Relaxed structures from a DFT study of ZrCl4 adsorbed on aminated monoclinic HfO2(001), with 3.8 bridging NH2 and 3.8 bridging OH per nm²

They can include metastable forms and reference structures, such as a clean host or a free molecule. Learned potentials proposed many of the starting structures, and made any amorphous part.

A slab (Cl4H24Hf32N8O64Zr), relaxed in r2SCAN+rVV10 with the first 40 atoms held:
133
Lattice="10.179 0 0 0 10.3684 0 0 0 33" pbc="T T F"
H 4.284 1.05 5.001
H 9.373 1.047 5
H 4.287 6.232 5
H 9.374 6.232 5.001
H 3.098 2.048 5.49
H 8.188 2.046 5.488
H 3.101 7.231 5.486
H 8.187 7.23 5.488
N 3.767 1.36 5.815
N 8.857 1.359 5.814
N 3.769 6.543 5.813
N 8.856 6.543 5.814
O 4.429 3.962 6.258
O 9.518 3.962 6.258
O 4.428 9.146 6.258
O 9.518 9.146 6.258
H 0.518 0.019 6.366
H 5.608 0.019 6.365
H 0.519 5.203 6.365
H 5.607 5.203 6.369
O 1.145 0.739 6.639
O 6.234 0.739 6.64
O 1.146 5.925 6.638
O 6.234 5.923 6.642
Hf 2.993 4.974 7.156
Hf 8.082 4.974 7.157
Hf 2.992 10.159 7.157
Hf 8.082 10.158 7.157
Hf 5.071 2.413 7.383
Hf 10.161 2.412 7.382
Hf 5.071 7.597 7.383
Hf 10.16 7.596 7.383
O 1.775 3.385 7.637
O 6.864 3.384 7.637
O 1.775 8.568 7.637
O 6.864 8.569 7.637
O 3.574 1.24 8.471
O 8.664 1.239 8.471
O 3.574 6.424 8.47
O 8.663 6.423 8.471
O 4.038 3.897 8.771
O 9.127 3.895 8.773
O 4.039 9.08 8.777
O 9.129 9.082 8.777
O 0.781 1.69 9.329
O 5.874 1.689 9.327
O 0.783 6.875 9.326
O 5.871 6.877 9.326
Hf 2.464 2.776 9.652
Hf 7.555 2.774 9.658
Hf 2.461 7.964 9.66
Hf 7.551 7.964 9.657
Hf 4.705 0.219 10.111
Hf 9.792 0.222 10.117
Hf 4.692 5.411 10.104
Hf 9.787 5.406 10.106
O 1.315 4.295 10.367
O 6.407 4.301 10.359
O 1.325 9.49 10.371
O 6.417 9.487 10.373
O 3.13 1.332 11.047
O 3.126 6.521 11.045
O 8.216 6.52 11.042
O 8.215 1.333 11.068
O 3.617 3.841 11.321
O 8.709 3.839 11.33
O 3.631 9.029 11.34
O 8.718 9.029 11.337
O 0.343 0.869 12.021
O 5.438 0.869 12.008
O 0.339 6.055 12.002
O 5.43 6.057 12.001
Hf 7.145 4.96 12.245
Hf 2.053 4.949 12.264
Hf 2.067 10.132 12.286
Hf 7.154 10.136 12.287
Hf 4.26 2.383 12.702
Hf 9.37 2.389 12.732
Hf 4.294 7.589 12.727
Hf 9.393 7.594 12.714
O 0.861 3.493 13.046
O 5.964 3.478 13.019
O 0.923 8.624 13.01
O 6.018 8.624 13.016
O 2.701 1.281 13.615
O 2.714 6.459 13.604
O 7.815 6.46 13.598
O 7.773 1.274 13.675
O 3.174 3.932 13.891
O 8.245 3.943 13.896
O 3.21 9.137 13.928
O 8.319 9.142 13.924
O 4.965 1.802 14.684
O 10.012 1.831 14.725
O 4.976 6.971 14.731
O 10.057 6.974 14.733
Hf 6.706 2.792 14.916
Hf 1.653 2.761 14.996
Hf 1.701 7.929 14.978
Hf 6.781 7.915 14.963
Hf 3.735 5.385 15.222
Hf 8.84 5.396 15.198
Hf 3.742 0.235 15.298
Hf 8.877 0.209 15.296
O 0.529 9.615 15.591
O 5.597 9.554 15.626
O 5.611 4.447 15.671
O 0.471 4.439 15.755
H 1.128 10.332 15.95
H 1.107 5.15 16.038
H 6.231 5.162 15.983
H 6.169 10.239 16.027
O 2.226 1.206 16.1
O 2.303 6.393 16.127
O 7.413 6.359 16.128
O 7.285 1.203 16.195
N 2.954 3.816 16.536
N 8.055 8.953 16.542
N 7.994 3.709 16.617
N 2.941 9 16.574
H 8.783 8.291 16.793
H 3.625 3.13 16.871
H 8.902 3.327 16.883
H 3.616 8.331 16.927
H 2.449 4.123 17.36
H 7.689 4.33 17.362
H 7.558 9.114 17.415
H 2.42 9.324 17.382
Cl 9.747 1.221 17.854
Cl 4.848 1.418 17.862
Zr 7.309 1.668 18.198
Cl 7.22 3.509 19.696
Cl 7.245 10.176 19.663

A slab (Cl4H24Hf32N8O64Zr), relaxed in r2SCAN+rVV10 with the first 40 atoms held:
133
Lattice="10.179 0 0 0 10.3684 0 0 0 33" pbc="T T F"
H 4.284 1.05 5.001
H 9.373 1.047 5
H 4.287 6.232 5
H 9.374 6.232 5.001
H 3.098 2.048 5.49
H 8.188 2.046 5.488
H 3.101 7.231 5.486
H 8.187 7.23 5.488
N 3.767 1.36 5.815
N 8.857 1.359 5.814
N 3.769 6.543 5.813
N 8.856 6.543 5.814
O 4.429 3.962 6.258
O 9.518 3.962 6.258
O 4.428 9.146 6.258
O 9.518 9.146 6.258
H 0.518 0.019 6.366
H 5.608 0.019 6.365
H 0.519 5.203 6.365
H 5.607 5.203 6.369
O 1.145 0.739 6.639
O 6.234 0.739 6.64
O 1.146 5.925 6.638
O 6.234 5.923 6.642
Hf 2.993 4.974 7.156
Hf 8.082 4.974 7.157
Hf 2.992 10.159 7.157
Hf 8.082 10.158 7.157
Hf 5.071 2.413 7.383
Hf 10.161 2.412 7.382
Hf 5.071 7.597 7.383
Hf 10.16 7.596 7.383
O 1.775 3.385 7.637
O 6.864 3.384 7.637
O 1.775 8.568 7.637
O 6.864 8.569 7.637
O 3.574 1.24 8.471
O 8.664 1.239 8.471
O 3.574 6.424 8.47
O 8.663 6.423 8.471
O 4.039 3.896 8.776
O 9.129 3.898 8.777
O 4.038 9.081 8.771
O 9.127 9.079 8.773
O 0.783 1.691 9.326
O 5.872 1.692 9.325
O 0.78 6.875 9.329
O 5.874 6.874 9.327
Hf 2.462 2.78 9.66
Hf 7.551 2.779 9.656
Hf 2.464 7.96 9.652
Hf 7.555 7.958 9.658
Hf 4.692 0.227 10.104
Hf 9.787 0.222 10.106
Hf 4.705 5.404 10.11
Hf 9.792 5.406 10.116
O 1.326 4.307 10.37
O 6.417 4.302 10.373
O 1.316 9.48 10.366
O 6.407 9.485 10.358
O 3.126 1.337 11.046
O 8.216 1.336 11.041
O 3.13 6.516 11.047
O 8.215 6.517 11.067
O 3.631 3.845 11.34
O 8.718 3.845 11.336
O 3.616 9.026 11.321
O 8.709 9.023 11.329
O 0.339 0.869 12.002
O 5.431 0.874 12
O 0.342 6.052 12.022
O 5.438 6.054 12.007
Hf 7.145 10.144 12.245
Hf 2.067 4.948 12.286
Hf 7.153 4.952 12.286
Hf 2.053 10.133 12.264
Hf 4.294 2.404 12.727
Hf 9.393 2.41 12.713
Hf 4.26 7.567 12.702
Hf 9.37 7.574 12.73
O 0.925 3.438 13.007
O 6.017 3.441 13.018
O 0.861 8.676 13.044
O 5.963 8.663 13.019
O 2.714 1.274 13.604
O 7.814 1.276 13.597
O 2.701 6.465 13.614
O 7.772 6.458 13.673
O 3.211 3.952 13.929
O 8.318 3.958 13.921
O 3.174 9.116 13.89
O 8.244 9.127 13.895
O 4.977 1.784 14.731
O 10.056 1.791 14.732
O 4.966 6.984 14.681
O 10.011 7.017 14.725
Hf 6.705 7.975 14.915
Hf 1.701 2.745 14.977
Hf 6.781 2.729 14.963
Hf 1.653 7.945 14.995
Hf 3.735 0.2 15.223
Hf 8.84 0.212 15.197
Hf 3.743 5.419 15.301
Hf 8.877 5.393 15.293
O 0.53 4.435 15.585
O 5.595 4.364 15.634
O 5.609 9.627 15.673
O 0.47 9.624 15.753
H 1.13 5.153 15.941
H 6.167 5.046 16.04
H 1.106 10.334 16.037
H 6.229 10.343 15.984
O 2.303 1.209 16.127
O 7.411 1.173 16.127
O 2.225 6.39 16.098
O 7.285 6.386 16.193
N 8.061 3.767 16.537
N 2.951 9 16.536
N 2.935 3.817 16.576
N 7.994 8.892 16.616
H 8.796 3.108 16.779
H 3.606 3.146 16.934
H 3.623 8.316 16.874
H 8.904 8.511 16.881
H 7.573 3.921 17.416
H 2.409 4.143 17.381
H 2.442 9.306 17.358
H 7.689 9.514 17.361
Cl 9.747 6.406 17.854
Cl 4.845 6.607 17.856
Zr 7.308 6.855 18.195
Cl 7.237 4.988 19.651
Cl 7.222 8.694 19.696

A slab (Cl4H24Hf32N8O64Zr), relaxed in r2SCAN+rVV10 with the first 40 atoms held:
133
Lattice="10.179 0 0 0 10.3684 0 0 0 33" pbc="T T F"
H 4.284 1.05 5.001
H 9.373 1.047 5
H 4.287 6.232 5
H 9.374 6.232 5.001
H 3.098 2.048 5.49
H 8.188 2.046 5.488
H 3.101 7.231 5.486
H 8.187 7.23 5.488
N 3.767 1.36 5.815
N 8.857 1.359 5.814
N 3.769 6.543 5.813
N 8.856 6.543 5.814
O 4.429 3.962 6.258
O 9.518 3.962 6.258
O 4.428 9.146 6.258
O 9.518 9.146 6.258
H 0.518 0.019 6.366
H 5.608 0.019 6.365
H 0.519 5.203 6.365
H 5.607 5.203 6.369
O 1.145 0.739 6.639
O 6.234 0.739 6.64
O 1.146 5.925 6.638
O 6.234 5.923 6.642
Hf 2.993 4.974 7.156
Hf 8.082 4.974 7.157
Hf 2.992 10.159 7.157
Hf 8.082 10.158 7.157
Hf 5.071 2.413 7.383
Hf 10.161 2.412 7.382
Hf 5.071 7.597 7.383
Hf 10.16 7.596 7.383
O 1.775 3.385 7.637
O 6.864 3.384 7.637
O 1.775 8.568 7.637
O 6.864 8.569 7.637
O 3.574 1.24 8.471
O 8.664 1.239 8.471
O 3.574 6.424 8.47
O 8.663 6.423 8.471
O 4.038 3.897 8.771
O 9.127 3.895 8.773
O 4.039 9.08 8.777
O 9.129 9.082 8.777
O 0.781 1.69 9.329
O 5.874 1.689 9.326
O 0.783 6.875 9.326
O 5.871 6.876 9.325
Hf 2.464 2.776 9.653
Hf 7.555 2.774 9.657
Hf 2.462 7.964 9.66
Hf 7.551 7.963 9.657
Hf 4.705 0.219 10.111
Hf 9.792 0.222 10.116
Hf 4.692 5.411 10.104
Hf 9.787 5.406 10.106
O 1.316 4.295 10.366
O 6.407 4.3 10.359
O 1.326 9.491 10.37
O 6.417 9.486 10.374
O 3.13 1.332 11.048
O 3.126 6.521 11.045
O 8.216 6.52 11.041
O 8.215 1.333 11.067
O 3.617 3.841 11.321
O 8.709 3.839 11.33
O 3.632 9.029 11.341
O 8.718 9.029 11.336
O 0.343 0.868 12.022
O 5.439 0.87 12.007
O 0.339 6.053 12.003
O 5.431 6.059 12
Hf 7.145 4.96 12.245
Hf 2.054 4.949 12.264
Hf 2.068 10.132 12.287
Hf 7.154 10.136 12.287
Hf 4.261 2.383 12.703
Hf 9.37 2.389 12.73
Hf 4.294 7.589 12.727
Hf 9.393 7.594 12.713
O 0.861 3.491 13.045
O 5.963 3.479 13.02
O 0.926 8.622 13.007
O 6.017 8.626 13.019
O 2.702 1.281 13.615
O 2.715 6.459 13.604
O 7.815 6.46 13.597
O 7.773 1.274 13.674
O 3.174 3.932 13.89
O 8.244 3.943 13.896
O 3.212 9.137 13.93
O 8.319 9.142 13.921
O 4.967 1.799 14.682
O 10.011 1.833 14.726
O 4.978 6.968 14.73
O 10.057 6.976 14.733
Hf 6.706 2.791 14.916
Hf 1.653 2.76 14.995
Hf 1.702 7.929 14.977
Hf 6.782 7.913 14.963
Hf 3.736 5.384 15.223
Hf 8.841 5.396 15.196
Hf 3.744 0.235 15.303
Hf 8.877 0.208 15.293
O 5.596 9.547 15.635
O 0.531 9.62 15.584
O 5.61 4.444 15.674
O 0.47 4.44 15.753
H 1.132 10.338 15.939
H 1.107 5.149 16.036
H 6.231 5.161 15.983
H 6.168 10.229 16.041
O 2.225 1.205 16.098
O 2.304 6.394 16.127
O 7.411 6.356 16.127
O 7.286 1.201 16.194
N 2.951 3.816 16.535
N 8.064 8.949 16.536
N 7.995 3.706 16.617
N 2.935 9.001 16.577
H 8.799 8.289 16.773
H 3.622 3.131 16.875
H 8.905 3.327 16.879
H 3.605 8.33 16.936
H 2.442 4.123 17.358
H 7.692 4.331 17.361
H 7.578 9.099 17.417
H 2.408 9.327 17.381
Cl 9.747 1.22 17.856
Cl 4.844 1.424 17.856
Zr 7.308 1.67 18.196
Cl 7.223 3.506 19.7
Cl 7.235 10.171 19.652
